Relaxed structures: GaN/Al0.375Ga0.625N on GaN(0001)

Each layer is strained to the substrate's lattice, and an alloy is one quasirandom cell.

A superlattice of the two layers (Al8Ga40N48), relaxed in r2SCAN:
96
Lattice="6.364 0 0 -3.182 5.5114 0 0 0 30.7991" pbc="T T T"
N 1.586 4.591 0.612
N -0.001 1.84 0.671
N 3.181 1.836 0.675
N -1.589 4.592 0.668
Ga 1.59 0.918 1.3
Ga 4.772 0.91 1.289
Ga 0.005 3.678 1.296
Ga 3.174 3.679 1.287
N 4.773 0.914 3.245
N 0.002 3.675 3.25
N 3.178 3.676 3.244
N 1.589 0.917 3.252
Ga -0.002 1.836 3.882
Ga 3.182 1.837 3.879
Ga -1.593 4.591 3.883
Ga 1.591 4.592 3.889
N -0.001 1.836 5.837
N 3.182 1.837 5.835
N -1.592 4.591 5.837
N 1.591 4.592 5.842
Ga 1.591 0.918 6.47
Ga 4.772 0.919 6.473
Ga -0.001 3.673 6.473
Ga 3.182 3.672 6.473
N 1.591 0.918 8.426
N 4.772 0.918 8.427
N 0 3.673 8.427
N 3.182 3.673 8.428
Ga 0 1.836 9.061
Ga 3.181 1.836 9.065
Ga -1.591 4.593 9.061
Ga 1.591 4.592 9.061
N 0.001 1.836 11.015
N 3.182 1.836 11.021
N -1.591 4.593 11.015
N 1.591 4.592 11.015
Ga 0 3.673 11.647
Ga 1.589 0.917 11.654
Ga 4.775 0.917 11.651
Ga 3.182 3.675 11.651
N 1.589 0.916 13.61
N 4.776 0.916 13.606
N 0 3.673 13.597
N 3.183 3.677 13.606
Ga -0.001 1.841 14.244
Ga 3.184 1.837 14.23
Ga -1.587 4.588 14.243
Ga 1.588 4.59 14.237
N 3.186 1.838 16.177
N -0.002 1.879 16.202
N -1.555 4.568 16.203
N 1.555 4.571 16.193
Ga 1.592 0.918 16.798
Ga 4.773 0.914 16.809
Al 0.004 3.675 16.812
Ga 3.179 3.675 16.811
N 1.595 0.92 18.74
N 0.038 3.696 18.714
N 4.772 0.879 18.762
N 3.148 3.692 18.766
Ga 0.001 1.841 19.358
Ga 3.184 1.837 19.381
Ga -1.585 4.591 19.361
Al 1.589 4.592 19.361
N 0.002 1.798 21.305
N 3.182 1.835 21.343
N -1.621 4.615 21.313
N 1.624 4.614 21.258
Al 1.588 0.92 21.895
Al 4.778 0.914 21.883
Ga 0.006 3.675 21.888
Al 3.177 3.68 21.874
N 1.552 0.939 23.787
N 4.812 0.936 23.777
N 0.002 3.636 23.829
N 3.179 3.681 23.759
Al -0.002 1.835 24.413
Ga 3.184 1.839 24.393
Ga -1.595 4.594 24.419
Ga 1.593 4.597 24.419
N 3.184 1.84 26.341
N -0.004 1.879 26.313
N -1.559 4.572 26.371
N 1.557 4.575 26.365
Ga 1.584 0.924 26.954
Ga 4.779 0.921 26.967
Al 0.002 3.67 26.959
Ga 3.179 3.677 26.978
N 1.589 0.921 28.898
N 4.775 0.88 28.92
N 0.037 3.692 28.861
N 3.147 3.695 28.928
Ga -0.001 1.846 29.52
Ga 3.183 1.837 29.526
Ga -1.583 4.589 29.515
Al 1.584 4.59 29.513
